Relaxed structures from a DFT study of the aqueous cleavage of the Si-C bond of Si(OH)3-C2H5 (a cluster model of a low-k film, as made or after a plasma) by water; 3 further explicit waters

They can include metastable forms and fragments. Learned potentials proposed many of the starting structures.

The reactants' complex (2 C, 16 H, 7 O and 1 Si atoms, singlet), relaxed in B3LYP-D4 in a continuum of water:
26
pbc="F F F"
C -0.963 -0.962 3.527
C -0.139 0.249 3.055
Si 0.16 0.317 1.232
O 0.979 -1.032 0.776
O 0.955 1.698 0.848
O -1.275 0.403 0.371
O 1.566 1.769 -1.797
O -1.153 1.247 -2.245
O -0.372 -1.119 -3.402
O 1.823 -1.03 -1.809
H -0.459 -1.912 3.287
H -1.956 -0.986 3.05
H -1.123 -0.938 4.617
H -0.64 1.189 3.344
H 0.844 0.263 3.56
H 1.297 -1.097 -0.161
H 1.231 1.81 -0.101
H -1.866 -0.364 0.411
H 0.634 1.75 -2.104
H 1.848 0.832 -1.882
H -1.9 1.801 -2.513
H -0.766 -0.286 -3.049
H -1.011 -1.815 -3.184
H -1.309 1.007 -1.3
H 2.536 -1.614 -2.108
H 1.059 -1.183 -2.424

The products' complex (2 C, 16 H, 7 O and 1 Si atoms, singlet), relaxed in B3LYP-D4 in a continuum of water:
26
pbc="F F F"
C -2.276 -1.175 -1.502
C -1.215 -1.656 -2.491
Si 1.631 0.171 -0.516
O 2.889 0.799 0.295
O 2.291 -0.455 -1.875
O 0.484 1.244 -0.947
O -0.001 0.285 2.776
O 0.974 -0.987 0.473
O 2.323 1.779 2.739
O -1.352 1.848 0.934
H -3.012 -0.514 -1.989
H -1.825 -0.608 -0.672
H -2.829 -2.021 -1.063
H -0.472 -2.307 -2
H -0.668 -0.809 -2.939
H 0.22 -1.495 0.134
H 1.467 1.319 2.907
H -0.347 -0.24 3.514
H -1.663 -2.232 -3.317
H 1.693 -0.75 -2.578
H 0.311 -0.357 2.1
H -0.22 1.481 -0.284
H 2.102 2.722 2.712
H -2.21 1.457 0.708
H -1.018 1.308 1.687
H 2.722 1.193 1.193

An intermediate (2 C, 16 H, 7 O and 1 Si atoms, singlet), relaxed in B3LYP-D4 in a continuum of water:
26
pbc="F F F"
C -1.37 1.69 -1.432
C -1.148 1.902 0.064
Si 1.251 -0.051 0.643
O 1.388 0.437 2.149
O 0.366 -1.227 0.183
O 2.219 0.767 -0.315
O -1.346 -2.253 2.034
O 2.147 0.195 -2.828
O 0.331 -1.797 -2.477
O -0.155 -0.671 3.892
H -1.154 2.608 -2.002
H -2.413 1.403 -1.643
H -0.722 0.894 -1.831
H -1.789 2.703 0.466
H -0.109 2.214 0.278
H 0.809 0.004 2.874
H -0.777 -1.918 1.295
H 2.231 0.555 -1.317
H -0.67 -1.304 3.325
H -2.248 -1.982 1.805
H 1.501 -0.56 -2.845
H 2.984 -0.17 -3.157
H -0.544 -1.572 -2.828
H 0.266 -1.639 -1.5
H -1.377 0.993 0.643
H 0.329 -1.223 4.526
